Relaxed structures from a DFT study of an O vacancy in a stack of amorphous Al2O3 between TaN(001) electrodes with 4.8 more O per nm²

They can include metastable forms and reference structures, such as a clean host or a free molecule. Learned potentials proposed many of the starting structures, and made any amorphous part.

A periodic cell (Al74N65O122Ta65), relaxed in r2SCAN:
326
Lattice="11.2093 0 0 0 11.2093 0 0.498 0.6534 28.3626" pbc="T T T"
N 8.264 6.106 0
N 0.658 0.16 0.084
Ta 2.863 0.568 0.108
N 9.152 1.946 0.119
N 2.329 2.766 0.106
N 6.627 3.672 0.106
N 10.821 4.526 0.087
N 3.921 5.359 0.07
N 5.646 7.944 0.118
Ta 7.865 8.313 0.062
Ta 0.978 9.146 0.127
N 3.12 9.632 0.125
Ta 5.269 10.202 0.122
N 7.422 10.567 0.188
Ta 9.676 11.016 0.207
N 4.536 3.137 2.033
N 5.972 5.791 2.037
Ta 4.877 0.951 2.108
N 0.28 2.356 2.107
N 1.694 5.023 2.082
Ta 1.284 7.222 2.069
Ta 10.041 8.761 2.14
Ta 0.33 0.254 2.195
N 2.642 0.625 2.246
N 7.054 1.605 2.197
N 8.704 4.085 2.249
Ta 8.183 6.262 2.249
N 3.549 7.435 2.191
N 7.9 8.516 2.221
Ta 9.28 1.934 2.327
Ta 2.383 2.896 2.3
Ta 6.548 3.793 2.316
Ta 10.872 4.383 2.293
Ta 3.84 5.249 2.274
N 10.385 6.587 2.335
Ta 5.799 7.88 2.266
Ta 2.951 9.514 2.308
N 5.107 9.931 2.308
N 0.846 9.387 2.415
Ta 7.216 10.615 2.361
N 9.421 10.9 2.385
Ta 2.632 0.772 4.346
Ta 11.174 2.323 4.328
Ta 4.259 3.256 4.259
Ta 1.858 4.875 4.298
Ta 6.152 5.767 4.311
N 1.316 6.979 4.315
Ta 7.699 8.349 4.336
N 4.754 1.075 4.425
Ta 6.89 1.315 4.426
Ta 3.354 7.626 4.413
N 9.972 8.828 4.422
N 3.163 9.847 4.425
Ta 5.364 10.137 4.449
N 0.588 0.133 4.468
N 8.953 2.051 4.454
N 6.428 3.508 4.484
Ta 8.5 4.214 4.518
N 10.781 4.521 4.475
N 3.977 5.463 4.499
N 8.3 6.348 4.544
N 5.551 7.931 4.531
N 7.6 10.45 4.482
Ta 9.646 11.116 4.523
N 2.099 2.797 4.589
Ta 1.008 9.158 4.603
Ta 10.442 6.682 4.689
N 7.026 1.511 6.523
N 4.407 3.193 6.463
N 1.828 5 6.524
N 2.562 0.618 6.633
Ta 9.238 1.763 6.596
N 11.279 2.481 6.575
N 8.791 3.954 6.642
N 5.976 5.873 6.584
Ta 1.161 7.129 6.626
N 3.386 7.446 6.639
Ta 10.019 8.7 6.621
Ta 2.905 9.595 6.56
N 4.979 10.192 6.631
Ta 7.148 10.489 6.567
N 9.365 10.777 6.641
Ta 0.311 0.278 6.701
Ta 6.558 3.747 6.682
Ta 10.923 4.609 6.733
Ta 3.923 5.238 6.73
N 7.791 8.34 6.719
Ta 4.816 1.133 6.756
Ta 2.217 2.815 6.819
Ta 8.076 6.056 6.75
Ta 5.564 8.053 6.812
N 0.815 9.345 6.846
N 10.18 6.613 6.904
Ta 6.757 1.5 8.691
N 9.036 1.881 8.711
N 2.925 9.687 8.735
N 7.302 10.561 8.695
Ta 9.586 11.066 8.731
Ta 4.204 3.225 8.761
Ta 8.46 3.988 8.787
Ta 1.625 4.916 8.78
N 1.327 7.08 8.83
Ta 3.6 7.599 8.831
N 9.882 8.831 8.813
Ta 5.147 9.95 8.837
Ta 2.409 0.756 8.891
N 4.612 0.987 8.921
Ta 11.289 2.379 8.92
N 6.312 3.624 8.911
N 10.659 4.473 8.856
N 3.991 5.416 8.886
N 0.416 11.369 8.929
N 8.081 6.224 8.953
Ta 7.613 8.447 9.03
N 2.119 2.873 9.074
Ta 10.38 6.693 9.068
N 5.67 7.761 9.087
Ta 0.811 9.119 9.111
Ta 6.114 5.587 9.525
O 6.573 1.28 10.712
O 11.206 2.355 10.835
O 3.384 7.798 10.847
O 2.732 0.725 10.876
Al 4.637 1.093 10.901
O 4.158 2.995 10.85
O 8.525 3.447 10.875
O 1.713 4.994 10.907
O 7.906 8.848 10.856
O 0.762 9.3 10.921
O 4.922 10.281 10.853
O 10.393 6.407 10.959
O 9.475 11.343 10.951
O 6.125 5.226 11.313
Al 7.964 1.844 11.699
Al 2.777 3.737 11.666
Al 3.93 9.243 11.844
Al 10.688 1.096 11.897
Al 0.542 5.927 11.912
Al 8.734 9.977 11.855
Al 9.602 3.849 12.249
Al 3.147 6.859 12.322
Al 2.56 0.708 12.724
O 4.445 1.043 12.711
O 1.432 7.268 12.693
Al 0.859 9.312 12.689
O 9.517 2.121 12.785
Al 6.685 4.308 12.77
O 3.37 5.141 12.766
O 10.078 9.344 12.838
O 2.616 9.987 12.76
O 7.699 11.196 12.842
O 6.754 2.546 12.856
O 2.024 2.638 12.861
O 11.161 4.539 12.938
O 0.617 11.438 12.999
O 8.383 4.858 13.089
O 4.376 7.921 13.051
O 7.051 7.286 13.217
Al 6.059 0.877 13.354
Al 8.373 6.438 13.897
Al 5.898 8.382 13.884
O 5.363 10.12 14.029
Al 0.805 3.447 14.135
O 5.676 4.723 14.238
Al 3.916 4.795 14.376
O 10.012 7.051 14.383
Al 9.939 8.902 14.566
O 0.597 9.279 14.639
Al 8.079 11.028 14.631
O 8.06 9.207 14.676
O 2.844 0.546 14.76
Al 0.371 11.396 14.887
O 6.774 0.977 14.977
O 9.793 11.142 15.05
O 0.723 1.944 15.059
O 2.556 3.828 15.123
Al 4.007 10.433 15.153
O 10.755 4.164 15.537
Al 6.076 5.961 15.539
O 7.834 6.098 15.522
Al 10.803 5.927 15.568
O 3.96 6.096 15.572
O 5.775 7.798 15.599
Al 2.394 2.042 15.654
O 1.314 6.439 15.707
Al 1.542 8.268 15.796
O 3.197 8.903 15.75
Al 7.873 8.906 16.427
O 9.731 9.021 16.526
Al 4.287 7.769 16.631
Al 6.399 0.688 16.668
Al 2.643 5.309 16.69
O 4.838 11.031 16.654
O 0.468 11.113 16.713
O 7.778 10.693 16.751
Al 9.827 3.426 16.958
Al 9.804 11.028 16.979
O 8.202 4.031 17.067
O 9.969 6.308 17.081
O 6.131 5.444 17.236
O 9.747 1.689 17.303
O 2.555 1.8 17.358
O 4.021 4.206 17.36
Al 8.132 5.883 17.399
O 0.947 8.331 17.464
O 6.292 2.056 17.614
O 7.618 7.674 17.609
O 1.601 4.278 17.745
Al 10.457 7.868 17.717
Al 6.619 3.7 17.845
O 3.217 6.814 17.852
O 5.019 8.771 17.985
Al 1.583 11.609 18.013
Al 4.356 10.411 18.299
O 2.656 10.34 18.428
Al 3.046 3.232 18.479
O 10.27 3.901 18.677
Al 4.739 5.341 18.674
Al 1.925 7.696 18.846
Al 6.414 8.059 18.845
O 9.706 10.901 18.818
Al 10.075 1.456 19.047
Al 0.569 4.719 19.053
O 8.128 5.499 19.227
O 0.626 1.27 19.307
O 0.649 6.447 19.266
O 9.943 8.211 19.299
O 5.903 4.145 19.403
O 5.651 6.689 19.546
O 7.323 9.296 19.636
O 3.375 4.649 19.706
O 5.159 11.149 19.677
O 3.153 1.997 19.908
Al 9.076 9.661 20.02
Al 9.075 4.269 20.154
O 9.265 2.322 20.377
O 1.62 8.407 20.43
O 1.009 3.804 20.521
Al 6.659 5.498 20.522
Al 1.516 2.099 20.605
Al 11.098 7.623 20.583
Al 6.509 10.495 20.75
Al 4.434 1.161 21.031
O 8.232 10.968 21.064
O 10.124 5.35 21.241
O 7.666 4.259 21.362
Al 3.726 4.365 21.396
O 10.058 9.012 21.474
Al 8.753 1.274 21.72
O 5.027 5.522 21.7
O 5.981 0.655 21.839
O 7.729 6.845 21.795
O 5.923 9.139 21.845
Al 0.661 4.912 21.99
O 3.58 11.06 21.996
O 4.295 2.799 22.086
O 0.651 6.819 22.054
O 1.441 1.44 22.203
Al 1.798 8.184 22.328
O 10.203 0.601 22.53
O 2.416 4.93 22.532
Al 9.137 6.117 22.573
O 3.574 8.144 22.589
O 1.124 9.849 22.653
Al 10.57 10.068 22.744
Al 6.921 8.007 22.826
Al 4.507 9.724 22.805
O 7.75 2.072 22.94
Al 4.42 6.602 22.944
O 11.18 3.555 22.957
Al 7.487 3.803 23.03
Al 2.154 11.217 23.037
Al 11.223 1.85 23.325
Al 6.541 0.791 23.523
O 8.819 4.752 23.679
O 5.876 7.017 23.825
O 9.857 7.177 23.848
Al 4.578 3.05 23.861
O 6.031 4.128 23.963
O 7.836 8.829 24.054
O 5.645 10.34 24.072
O 1.614 7.837 24.328
O 5.166 1.517 24.425
O 3.919 5.711 24.385
O 3.213 10.306 24.369
O 1.094 0.808 24.548
Al 2.34 4.923 24.535
O 10.372 9.792 24.489
O 10 2.314 24.619
O 2.91 3.181 24.564
Al 10.261 4.092 24.555
O 0.517 5.252 24.558
O 7.818 11.434 24.676
Al 11.371 6.944 24.781
Al 5.581 5.545 25.09
Al 9.271 8.427 25.086
Al 7.028 9.936 25.282
Al 4.537 11.3 25.338
Al 2.519 8.936 25.366
Al 8.887 1.329 25.526
Al 2.095 2.003 25.583
Al 11.325 10.783 25.596
O 9.573 4.564 26.211
O 10.57 7.587 26.233
O 5.017 4.192 26.318
O 2.283 5.407 26.326
O 6.533 6.359 26.349
O 3.822 8.324 26.345
O 3.315 1.019 26.359
O 0.869 2.851 26.44
O 8.231 9.139 26.42
O 1.382 9.867 26.369
O 7.75 2.213 26.483
O 5.769 10.648 26.464
O 10.107 11.653 26.476
Ta 9.34 4.626 27.989
Ta 4.914 3.877 28.109
Ta 2.288 5.59 28.118
N 5.386 1.787 28.198
Ta 6.699 6.519 28.18
N 1.765 7.628 28.225
Ta 3.883 8.151 28.235
Ta 7.42 2.128 28.313
Ta 0.553 2.984 28.302
Ta 10.782 7.484 28.35
N 10.471 9.589 28.321

A periodic cell (Al74N65O122Ta65), relaxed in r2SCAN:
326
Lattice="11.2093 0 0 0 11.2093 0 0.498 0.6534 28.3626" pbc="T T T"
N 8.273 6.141 0.044
N 5.529 7.93 0.035
N 9.904 8.833 0.002
N 0.648 0.163 0.095
Ta 2.853 0.548 0.117
N 9.172 1.948 0.139
N 2.34 2.773 0.11
N 6.642 3.667 0.097
N 10.812 4.524 0.08
N 3.876 5.365 0.078
Ta 7.71 8.354 0.101
Ta 0.951 9.148 0.11
N 3.107 9.627 0.064
Ta 5.278 10.135 0.123
N 7.481 10.599 0.114
Ta 9.675 10.96 0.209
N 4.544 3.127 2.037
N 5.937 5.826 2.013
Ta 1.283 7.213 2.008
Ta 4.878 0.921 2.141
N 0.289 2.344 2.104
N 1.71 5.04 2.093
Ta 0.354 0.223 2.215
N 2.635 0.679 2.243
N 7.048 1.532 2.213
Ta 8.122 6.236 2.241
N 10.355 6.641 2.24
Ta 5.797 7.941 2.17
Ta 10.099 8.881 2.171
Ta 3.026 9.624 2.248
Ta 7.221 10.477 2.241
Ta 9.296 1.923 2.315
Ta 2.388 2.919 2.303
Ta 6.543 3.804 2.289
N 8.707 4.081 2.267
Ta 10.889 4.381 2.29
Ta 3.853 5.262 2.275
N 3.516 7.489 2.25
N 7.989 8.418 2.362
N 0.947 9.366 2.427
N 5.111 9.952 2.437
N 9.395 10.955 2.406
Ta 2.68 0.758 4.324
Ta 11.195 2.316 4.318
Ta 4.267 3.246 4.261
Ta 1.847 4.873 4.336
Ta 6.19 5.767 4.269
N 1.373 7.005 4.265
N 6.439 3.517 4.438
N 10.773 4.524 4.42
N 5.578 7.889 4.417
N 9.989 8.867 4.434
N 3.177 9.849 4.428
N 7.572 10.495 4.391
N 0.619 0.136 4.489
N 4.788 1.063 4.469
Ta 6.923 1.328 4.467
N 8.979 2.052 4.467
N 3.99 5.469 4.471
N 8.342 6.378 4.465
Ta 3.406 7.635 4.524
Ta 7.682 8.406 4.495
Ta 9.67 11.109 4.54
N 2.113 2.776 4.596
Ta 8.535 4.222 4.577
Ta 10.488 6.726 4.63
Ta 1.053 9.162 4.623
Ta 5.348 10.101 4.619
N 4.474 3.198 6.473
N 7.031 1.55 6.584
Ta 9.273 1.762 6.634
N 11.312 2.497 6.576
Ta 6.637 3.791 6.584
Ta 10.848 4.644 6.591
N 1.749 5.033 6.569
N 5.999 5.866 6.574
Ta 1.189 7.147 6.591
Ta 10.105 8.749 6.615
Ta 2.981 9.588 6.584
Ta 7.185 10.521 6.559
N 9.378 10.789 6.649
Ta 0.344 0.287 6.711
N 2.6 0.624 6.672
N 8.811 3.936 6.706
Ta 3.887 5.189 6.659
Ta 8.145 6.085 6.653
N 3.433 7.417 6.708
Ta 5.613 8.041 6.675
N 7.846 8.357 6.713
Ta 4.818 1.159 6.84
Ta 2.259 2.853 6.802
N 5.026 10.193 6.837
N 10.234 6.666 6.864
N 0.9 9.372 6.853
N 7.321 10.562 8.732
Ta 6.796 1.463 8.763
N 9.083 1.903 8.751
Ta 4.317 3.185 8.785
N 6.448 3.632 8.815
N 10.811 4.525 8.751
Ta 1.764 4.78 8.794
N 4.029 5.36 8.783
N 1.329 7.036 8.768
N 9.934 8.827 8.809
N 3.002 9.649 8.788
Ta 9.663 11.051 8.754
Ta 11.308 2.39 8.927
Ta 8.571 4.071 8.868
N 8.144 6.252 8.871
Ta 3.546 7.548 8.915
N 0.487 11.37 8.928
Ta 2.469 0.721 8.963
N 4.664 0.949 9.023
N 5.663 7.791 8.962
Ta 7.671 8.449 9.011
Ta 5.194 9.964 8.969
N 2.199 2.76 9.05
Ta 10.438 6.729 9.067
Ta 0.881 9.126 9.132
Ta 6.136 5.628 9.383
O 8.755 3.945 10.745
O 3.385 7.322 10.74
O 6.591 1.342 10.785
O 11.206 2.35 10.829
O 7.956 8.77 10.836
O 2.74 0.703 10.917
O 4.206 2.979 10.872
O 1.778 4.876 10.898
O 10.546 6.448 10.923
O 0.856 9.221 10.933
O 4.963 10.271 10.946
O 9.676 11.135 10.868
Al 4.682 1.106 11.014
O 6.15 5.34 11.175
Al 2.87 3.727 11.777
Al 8.87 9.876 11.825
Al 10.619 1.081 11.856
Al 0.65 5.867 11.907
Al 7.655 1.579 12.164
Al 9.609 3.869 12.25
Al 3.281 6.815 12.391
Al 4.265 9.618 12.432
O 9.335 2.122 12.617
Al 6.725 4.659 12.74
O 1.524 7.223 12.712
Al 0.927 9.114 12.718
Al 2.449 0.731 12.766
O 4.395 1.016 12.794
O 10.16 9.195 12.814
O 2.599 9.971 12.822
O 7.892 11.095 12.779
O 2.063 2.631 12.926
O 6.604 2.843 12.883
O 11.185 4.515 12.93
O 3.446 5.089 12.858
O 4.535 7.895 12.94
O 0.559 0.317 12.997
O 8.461 4.857 13.169
O 7.083 7.084 13.186
Al 5.337 2.059 13.94
Al 6.055 8.299 13.892
Al 8.448 6.415 13.993
O 5.195 9.944 13.988
Al 0.788 3.522 14.245
O 5.774 4.921 14.223
Al 4.026 4.503 14.473
O 10.038 7.073 14.455
Al 9.932 8.962 14.575
O 7.893 9.129 14.554
Al 7.888 10.986 14.559
O 0.596 9.26 14.651
O 2.697 0.445 14.777
O 6.605 1.046 14.845
Al 0.363 11.451 14.876
O 9.706 11.049 14.967
O 0.748 1.984 15.082
O 2.347 4.016 15.182
Al 3.918 10.395 15.182
Al 2.557 2.121 15.533
O 10.67 4.198 15.547
Al 6.048 6 15.594
Al 10.797 5.954 15.65
O 4.02 6.067 15.594
O 7.825 6.223 15.607
O 5.826 7.863 15.656
O 1.289 6.475 15.758
O 3.161 8.855 15.773
Al 1.492 8.284 15.854
Al 7.678 8.787 16.327
O 9.591 9.013 16.475
Al 6.314 0.714 16.578
Al 2.594 5.3 16.633
Al 4.251 7.727 16.643
O 7.635 10.661 16.557
O 4.786 11.018 16.625
O 0.357 11.11 16.686
Al 9.753 3.427 16.944
Al 9.698 11.007 16.903
O 8.139 4.058 17.059
O 9.642 1.681 17.245
O 9.942 6.314 17.15
O 2.53 1.833 17.279
O 6.103 5.467 17.276
O 3.991 4.203 17.351
Al 8.099 5.9 17.459
O 0.854 8.344 17.505
O 6.286 2.044 17.583
O 7.592 7.692 17.678
Al 10.34 7.928 17.702
Al 6.554 3.701 17.832
O 1.562 4.298 17.756
Al 1.531 0.451 17.915
O 3.165 6.806 17.866
O 4.966 8.766 17.994
Al 4.301 10.415 18.286
Al 2.986 3.228 18.439
O 2.6 10.395 18.361
O 10.212 3.874 18.665
Al 4.677 5.34 18.678
O 9.579 10.895 18.757
Al 1.851 7.648 18.853
Al 6.353 8.063 18.875
Al 9.998 1.441 18.989
Al 0.51 4.702 19.046
O 0.556 1.272 19.243
O 8.089 5.487 19.261
O 0.601 6.417 19.327
O 9.89 8.222 19.309
O 5.853 4.133 19.401
O 5.6 6.681 19.568
O 3.324 4.636 19.702
O 7.258 9.304 19.657
O 5.101 11.146 19.675
O 3.093 1.986 19.881
Al 9.011 9.665 20.01
Al 9.03 4.242 20.162
O 9.219 2.3 20.359
O 1.575 8.4 20.431
O 0.945 3.781 20.516
Al 6.609 5.474 20.522
Al 1.45 2.073 20.56
Al 11.045 7.628 20.587
Al 6.455 10.501 20.754
Al 4.378 1.153 21.009
O 8.185 10.967 21.07
O 10.073 5.317 21.258
O 7.617 4.236 21.37
Al 3.673 4.351 21.384
O 10.003 9.015 21.475
Al 8.718 1.269 21.712
O 4.978 5.499 21.706
O 5.929 0.657 21.84
O 7.69 6.832 21.806
O 5.88 9.138 21.855
Al 0.608 4.901 21.966
O 3.537 11.05 21.988
O 4.242 2.785 22.069
O 0.585 6.821 22.072
O 1.385 1.425 22.17
Al 1.755 8.178 22.315
O 10.157 0.596 22.543
O 2.362 4.925 22.524
Al 9.091 6.099 22.581
O 3.532 8.138 22.586
O 1.078 9.842 22.657
Al 10.522 10.061 22.744
Al 6.885 8.005 22.825
Al 4.464 9.722 22.809
O 7.721 2.057 22.945
Al 4.38 6.598 22.934
O 11.146 3.554 22.967
Al 7.45 3.786 23.036
Al 2.111 11.213 23.016
Al 11.19 1.847 23.314
Al 6.51 0.778 23.52
O 8.777 4.733 23.694
Al 4.544 3.031 23.832
O 5.837 7.01 23.82
O 9.803 7.155 23.869
O 5.99 4.114 23.96
O 7.803 8.825 24.051
O 5.612 10.334 24.078
O 1.582 7.831 24.324
O 5.138 1.511 24.423
O 3.882 5.702 24.376
O 3.179 10.308 24.364
O 1.071 0.806 24.536
O 2.882 3.169 24.547
Al 2.304 4.908 24.501
O 10.335 9.773 24.491
O 9.984 2.304 24.637
Al 10.229 4.085 24.558
O 0.485 5.242 24.58
O 7.79 11.427 24.683
Al 11.339 6.937 24.757
Al 5.551 5.545 25.068
Al 9.227 8.411 25.099
Al 7 9.926 25.284
Al 4.513 11.293 25.339
Al 2.492 8.929 25.355
Al 8.871 1.308 25.53
Al 2.079 1.992 25.57
Al 11.303 10.774 25.569
O 9.548 4.564 26.227
O 10.568 7.566 26.239
O 5.005 4.193 26.329
O 2.273 5.357 26.313
O 6.522 6.344 26.328
O 3.803 8.32 26.318
O 3.301 1.027 26.365
O 0.862 2.834 26.449
O 8.182 9.109 26.426
O 1.35 9.867 26.362
O 7.745 2.219 26.486
O 5.758 10.661 26.465
O 10.098 11.626 26.483
Ta 9.303 4.654 27.999
Ta 4.921 3.901 28.114
Ta 2.255 5.533 28.095
N 1.777 7.628 28.128
Ta 6.686 6.517 28.155
Ta 3.853 8.159 28.219
N 5.386 1.769 28.253
Ta 7.42 2.127 28.306
Ta 0.566 2.986 28.306
Ta 10.9 7.47 28.313

A periodic cell (Al74N65O122Ta65), relaxed in r2SCAN:
326
Lattice="11.2093 0 0 0 11.2093 0 0.498 0.6534 28.3626" pbc="T T T"
N 0.652 0.156 0.094
Ta 2.85 0.567 0.111
N 9.146 1.951 0.124
N 2.325 2.771 0.115
N 6.63 3.668 0.114
N 10.811 4.516 0.096
N 3.902 5.356 0.084
N 5.602 7.944 0.088
Ta 7.833 8.309 0.089
Ta 0.963 9.14 0.133
N 3.116 9.632 0.123
Ta 5.268 10.191 0.121
N 7.42 10.56 0.208
Ta 9.672 11.031 0.214
N 4.55 3.141 2.048
N 5.965 5.819 2.043
Ta 4.89 0.948 2.136
N 0.282 2.36 2.114
N 1.697 5.025 2.115
Ta 1.277 7.234 2.074
Ta 0.343 0.257 2.21
N 2.649 0.633 2.239
N 7.058 1.593 2.229
Ta 8.188 6.284 2.17
N 3.533 7.44 2.205
Ta 5.807 7.912 2.222
Ta 10.045 8.776 2.151
Ta 9.278 1.931 2.329
Ta 2.392 2.904 2.307
Ta 6.557 3.813 2.306
N 8.701 4.096 2.273
Ta 10.867 4.373 2.283
Ta 3.842 5.245 2.278
N 10.386 6.596 2.308
N 7.923 8.51 2.326
Ta 2.942 9.517 2.293
N 5.087 9.937 2.314
N 0.842 9.385 2.426
Ta 7.214 10.586 2.371
N 9.425 10.909 2.394
Ta 2.667 0.762 4.329
Ta 11.186 2.304 4.332
Ta 4.257 3.236 4.269
Ta 6.176 5.769 4.297
N 1.336 6.977 4.3
N 10.787 4.505 4.424
Ta 1.87 4.867 4.351
N 8.31 6.388 4.436
Ta 3.374 7.628 4.449
N 9.979 8.845 4.438
N 3.182 9.845 4.426
N 0.623 0.132 4.483
N 4.784 1.077 4.464
Ta 6.921 1.337 4.469
N 8.973 2.057 4.48
N 6.44 3.521 4.45
N 3.994 5.468 4.471
N 5.551 7.919 4.489
Ta 7.67 8.414 4.451
Ta 5.37 10.141 4.453
N 7.621 10.505 4.495
Ta 9.68 11.124 4.527
N 2.099 2.774 4.592
Ta 8.541 4.234 4.575
Ta 10.456 6.694 4.646
Ta 1.025 9.164 4.617
N 4.479 3.215 6.474
N 7.021 1.515 6.596
Ta 9.27 1.757 6.636
N 11.314 2.491 6.585
Ta 6.629 3.815 6.589
Ta 10.827 4.637 6.604
N 1.74 5.035 6.569
N 5.998 5.881 6.586
Ta 1.188 7.161 6.589
Ta 10.086 8.759 6.621
Ta 2.972 9.586 6.576
Ta 7.171 10.459 6.591
N 9.377 10.796 6.643
Ta 0.347 0.28 6.707
N 2.595 0.63 6.662
N 8.793 3.923 6.709
Ta 3.892 5.205 6.657
Ta 8.156 6.087 6.655
N 3.429 7.436 6.665
N 7.854 8.34 6.719
N 5.012 10.231 6.66
Ta 4.8 1.173 6.82
Ta 2.26 2.862 6.802
Ta 5.614 8.078 6.777
N 10.241 6.673 6.881
N 0.892 9.371 6.851
N 7.343 10.56 8.731
Ta 6.795 1.469 8.763
N 9.084 1.901 8.762
Ta 4.327 3.182 8.783
N 6.457 3.645 8.809
N 10.804 4.522 8.764
Ta 1.755 4.785 8.792
N 4.025 5.368 8.786
N 1.335 7.042 8.766
N 9.934 8.832 8.813
N 2.989 9.654 8.771
Ta 9.665 11.052 8.757
Ta 11.301 2.389 8.935
Ta 8.586 4.049 8.88
N 8.143 6.233 8.866
Ta 3.562 7.552 8.918
Ta 5.178 9.935 8.884
N 0.491 11.375 8.924
Ta 2.479 0.718 8.959
N 4.668 0.937 8.997
N 2.195 2.76 9.042
Ta 7.661 8.438 9.027
Ta 10.442 6.738 9.077
N 5.673 7.765 9.055
Ta 0.884 9.124 9.132
Ta 6.122 5.657 9.392
O 3.364 7.347 10.745
O 6.605 1.339 10.776
O 11.212 2.343 10.831
O 8.758 3.944 10.755
O 2.736 0.694 10.906
O 4.211 2.959 10.857
O 1.782 4.87 10.898
O 10.551 6.445 10.929
O 7.963 8.762 10.852
O 0.859 9.22 10.933
O 4.963 10.274 10.923
O 9.685 11.134 10.869
Al 4.695 1.05 11
O 6.147 5.338 11.178
Al 2.881 3.715 11.769
Al 8.878 9.873 11.825
Al 10.624 1.074 11.861
Al 0.656 5.859 11.91
Al 7.658 1.575 12.165
Al 9.612 3.865 12.262
Al 3.283 6.811 12.385
Al 4.275 9.597 12.398
O 9.339 2.117 12.618
Al 6.726 4.662 12.745
O 1.525 7.214 12.719
Al 0.936 9.107 12.717
Al 2.458 0.72 12.761
O 4.398 1.01 12.784
O 3.456 5.081 12.85
O 10.169 9.192 12.815
O 2.61 9.96 12.815
O 7.901 11.093 12.777
O 2.072 2.624 12.921
O 6.605 2.842 12.877
O 11.19 4.508 12.932
O 4.545 7.879 12.934
O 0.569 0.311 12.996
O 8.464 4.851 13.177
O 7.08 7.061 13.196
Al 5.336 2.05 13.932
Al 6.058 8.291 13.886
Al 8.455 6.409 13.999
O 5.2 9.933 13.969
Al 0.798 3.517 14.246
O 5.777 4.909 14.233
Al 4.026 4.509 14.472
O 10.044 7.069 14.456
O 7.9 9.122 14.549
Al 9.941 8.96 14.575
Al 7.896 10.981 14.555
O 0.604 9.256 14.652
O 2.696 0.432 14.772
O 6.61 1.04 14.835
Al 0.381 11.448 14.877
O 9.715 11.046 14.965
O 0.763 1.981 15.083
O 2.353 4.018 15.179
Al 3.923 10.384 15.162
Al 2.581 2.116 15.523
O 10.675 4.195 15.549
Al 6.055 5.999 15.593
O 4.023 6.068 15.593
O 7.832 6.22 15.612
Al 10.803 5.951 15.653
O 5.833 7.862 15.654
O 1.294 6.471 15.762
O 3.167 8.849 15.77
Al 1.499 8.279 15.853
Al 7.682 8.783 16.323
O 9.596 9.011 16.473
Al 6.314 0.709 16.566
Al 2.598 5.299 16.634
Al 4.258 7.725 16.641
O 7.64 10.658 16.552
O 4.79 11.007 16.612
O 0.363 11.108 16.686
Al 9.758 3.426 16.946
Al 9.704 11.006 16.901
O 8.143 4.056 17.066
O 9.648 1.681 17.245
O 9.948 6.313 17.154
O 2.542 1.831 17.274
O 6.107 5.468 17.276
O 3.998 4.203 17.35
Al 8.106 5.899 17.464
O 0.861 8.343 17.505
O 6.282 2.041 17.569
O 7.598 7.692 17.678
Al 10.346 7.928 17.702
Al 6.553 3.697 17.824
O 1.569 4.295 17.757
Al 1.54 0.452 17.911
O 3.171 6.805 17.866
O 4.972 8.763 17.993
Al 4.307 10.414 18.278
Al 2.993 3.224 18.436
O 2.606 10.394 18.361
O 10.219 3.875 18.667
Al 4.684 5.339 18.677
O 9.584 10.895 18.756
Al 1.858 7.649 18.852
Al 6.359 8.061 18.875
Al 10.004 1.44 18.989
Al 0.518 4.702 19.047
O 0.563 1.273 19.242
O 8.097 5.492 19.265
O 0.61 6.416 19.329
O 9.898 8.223 19.31
O 5.862 4.13 19.397
O 5.605 6.68 19.57
O 3.333 4.633 19.702
O 7.263 9.3 19.659
O 5.104 11.143 19.673
O 3.098 1.984 19.881
Al 9.016 9.665 20.01
Al 9.036 4.242 20.162
O 9.224 2.3 20.358
O 1.582 8.401 20.432
O 0.955 3.78 20.518
Al 6.616 5.472 20.519
Al 1.455 2.072 20.561
Al 11.052 7.629 20.586
Al 6.458 10.499 20.752
Al 4.38 1.15 21.008
O 8.186 10.968 21.069
O 10.081 5.316 21.259
O 7.621 4.235 21.369
Al 3.678 4.351 21.385
O 10.009 9.017 21.477
Al 8.72 1.27 21.711
O 4.985 5.497 21.709
O 5.93 0.654 21.839
O 7.697 6.833 21.81
O 5.885 9.137 21.858
Al 0.618 4.902 21.966
O 3.54 11.047 21.992
O 4.243 2.784 22.074
O 0.592 6.821 22.073
O 1.39 1.421 22.172
Al 1.761 8.177 22.313
O 10.161 0.596 22.538
O 2.371 4.931 22.527
Al 9.101 6.103 22.58
O 3.536 8.136 22.591
O 1.084 9.838 22.66
Al 10.529 10.063 22.745
Al 6.888 8.002 22.828
Al 4.469 9.718 22.808
O 7.72 2.059 22.944
Al 4.384 6.593 22.938
O 11.16 3.553 22.969
Al 7.452 3.789 23.036
Al 2.113 11.211 23.019
Al 11.193 1.844 23.312
Al 6.509 0.78 23.518
O 8.784 4.735 23.689
Al 4.544 3.036 23.837
O 5.839 7.009 23.826
O 9.813 7.162 23.868
O 5.994 4.115 23.968
O 7.802 8.824 24.059
O 5.612 10.333 24.082
O 1.586 7.829 24.334
O 5.137 1.512 24.423
O 3.885 5.705 24.385
O 3.181 10.306 24.371
O 1.071 0.804 24.54
Al 10.237 4.082 24.548
Al 2.306 4.916 24.514
O 10.34 9.786 24.495
O 9.98 2.303 24.625
O 2.884 3.176 24.558
O 0.489 5.244 24.584
O 7.786 11.428 24.682
Al 11.341 6.938 24.768
Al 5.55 5.543 25.081
Al 9.236 8.421 25.092
Al 7.004 9.928 25.288
Al 4.511 11.296 25.335
Al 2.487 8.935 25.359
Al 8.866 1.315 25.524
Al 2.076 1.994 25.571
Al 11.301 10.776 25.591
O 9.555 4.546 26.209
O 10.562 7.585 26.238
O 4.996 4.186 26.334
O 2.272 5.4 26.326
O 3.791 8.323 26.344
O 3.296 1.022 26.367
O 0.86 2.838 26.449
O 6.495 6.35 26.35
O 8.205 9.127 26.429
O 1.358 9.866 26.375
O 7.738 2.194 26.502
O 5.747 10.655 26.471
O 10.089 11.644 26.487
Ta 9.32 4.633 27.981
Ta 4.9 3.868 28.115
Ta 2.283 5.597 28.106
N 5.384 1.779 28.227
Ta 6.695 6.515 28.18
N 1.751 7.624 28.25
Ta 3.893 8.156 28.223
Ta 7.421 2.123 28.329
Ta 0.548 2.958 28.306
N 8.754 6.738 28.287
Ta 10.744 7.462 28.326
N 10.451 9.572 28.349
